Relaxed point defects in BeSn5Cu11InMg2Te20 (I-4)

Each is one defect in a periodic cell, named by the atoms that it adds and removes. Nearby atoms may have rearranged, and its site needn't be the most stable one. Unless it was free, the lattice is the bulk crystal's, which may come from another functional.

One interstitial H atom (Be2Cu22HIn2Mg4Sn10Te40), relaxed in r2SCAN+rVV10 with the lattice free:
81
Lattice="6.1432 6.1444 0.0018 6.1275 -6.1288 -0.001 -9.1935 9.1861 -30.5871" pbc="T T T"
Te -1.652 4.457 -29.093
Te -4.45 7.792 -29.095
Te 1.686 7.802 -29.094
Te -1.649 10.595 -29.097
Cu -3.055 6.122 -27.739
Cu -6.116 9.186 -27.732
Cu 0.022 9.205 -27.737
Cu -3.047 12.26 -27.74
Te -7.616 7.609 -26.356
Te -1.471 7.617 -26.367
Te -4.611 10.757 -26.355
Te -4.636 4.64 -26.35
Sn -3.025 9.196 -24.658
Sn 3.065 9.181 -24.66
Mg -6.126 6.129 -24.555
Mg 0.023 6.134 -24.587
Te -1.506 4.566 -22.891
Te 1.571 7.629 -22.852
Te -4.633 7.743 -22.862
Te -1.517 10.723 -22.85
Cu -3.349 5.884 -21.775
Cu 0.038 9.179 -21.537
Cu -0.01 3.109 -21.394
Cu 3.085 6.105 -21.446
H -2.306 6.605 -20.599
Te 1.617 4.54 -20.055
Te 4.532 7.743 -20.12
Te 1.597 10.606 -20.07
Te -1.39 7.895 -19.835
Cu -3.021 3.055 -18.615
Sn -0.005 0.021 -18.499
Cu 3.033 3.113 -18.476
Sn 0.137 6.047 -18.197
Te 1.76 1.548 -16.862
Te 4.396 4.612 -16.854
Te -1.873 4.469 -16.823
Te 1.923 7.83 -16.805
Cu 3.047 -0.013 -15.271
In -0.029 3.04 -15.259
In 6.177 3.107 -15.255
Cu 3.121 6.173 -15.256
Te 1.511 -1.275 -13.654
Te 4.628 1.311 -13.744
Te 1.531 4.835 -13.749
Te 4.656 7.426 -13.637
Sn -3.055 3.07 -12.067
Sn 3.08 3.076 -12.1
Cu 0.019 6.136 -12.096
Cu 0.017 -0.001 -11.993
Te 1.471 1.466 -10.51
Te -1.413 4.699 -10.54
Te 4.695 4.683 -10.513
Te 1.448 7.578 -10.542
Cu 3.093 0.003 -9.175
Cu 0.014 3.081 -9.161
Cu 6.149 3.066 -9.162
Cu 3.073 6.145 -9.177
Te 1.545 -1.53 -7.817
Te -1.526 1.533 -7.816
Te 4.616 1.536 -7.793
Te 1.548 4.613 -7.794
Mg 3.074 -3.062 -6.097
Mg 3.081 3.075 -6.088
Sn 0.009 0.001 -6.041
Sn 6.147 0.01 -6.019
Te 4.573 -1.563 -4.317
Te 1.576 1.569 -4.324
Te 7.719 1.582 -4.314
Te 4.587 4.578 -4.322
Cu 6.141 -3.062 -2.935
Cu 3.075 0.006 -2.935
Cu 9.216 0.012 -2.934
Cu 6.149 3.079 -2.932
Te 4.742 -4.732 -1.581
Te 1.408 -1.397 -1.581
Te 7.545 -1.392 -1.583
Te 4.743 1.41 -1.582
Sn 3.074 -3.065 -0.046
Be 0.012 0 -0.045
Be 6.144 0.008 -0.047
Sn 3.081 3.074 -0.04
